Relaxed crystal structures

LaCu4Si3 (P4/mmm), relaxed in r2SCAN:
{"group": "P4/mmm", "cell": {"a": 4.091, "c": 7.546}, "sites": [["La", "1a", 0, 0, 0], ["Cu", "4i", 0, 0.5, 0.3293], ["Si", "1b", 0, 0, 0.5], ["Si", "2h", 0.5, 0.5, 0.1595]]}

CaRh4Si3 (P4/mmm), relaxed in r2SCAN:
{"group": "P4/mmm", "cell": {"a": 4.025, "c": 7.77}, "sites": [["Ca", "1a", 0, 0, 0], ["Rh", "4i", 0, 0.5, 0.3185], ["Si", "1b", 0, 0, 0.5], ["Si", "2h", 0.5, 0.5, 0.1658]]}

SrIr4Si3 (P4/mmm), relaxed in r2SCAN:
{"group": "P4/mmm", "cell": {"a": 4.061, "c": 8.043}, "sites": [["Sr", "1a", 0, 0, 0], ["Ir", "4i", 0, 0.5, 0.3227], ["Si", "1b", 0, 0, 0.5], ["Si", "2h", 0.5, 0.5, 0.1752]]}
